Relaxed crystal structures

MgPd4H4 (I4/m), relaxed in r2SCAN:
{"group": "I4/m", "cell": {"a": 6.724, "c": 3.865}, "sites": [["Mg", "2a", 0, 0, 0], ["Pd", "8h", 0.204, 0.3979, 0], ["H", "8h", 0.1488, 0.6782, 0]]}

Mg2FeH6 (Fm-3m), relaxed in HSEsol:
{"group": "Fm-3m", "cell": {"a": 6.302}, "sites": [["Mg", "8c", 0.25, 0.25, 0.25], ["Fe", "4a", 0, 0, 0], ["H", "24e", 0.245, 0, 0]]}
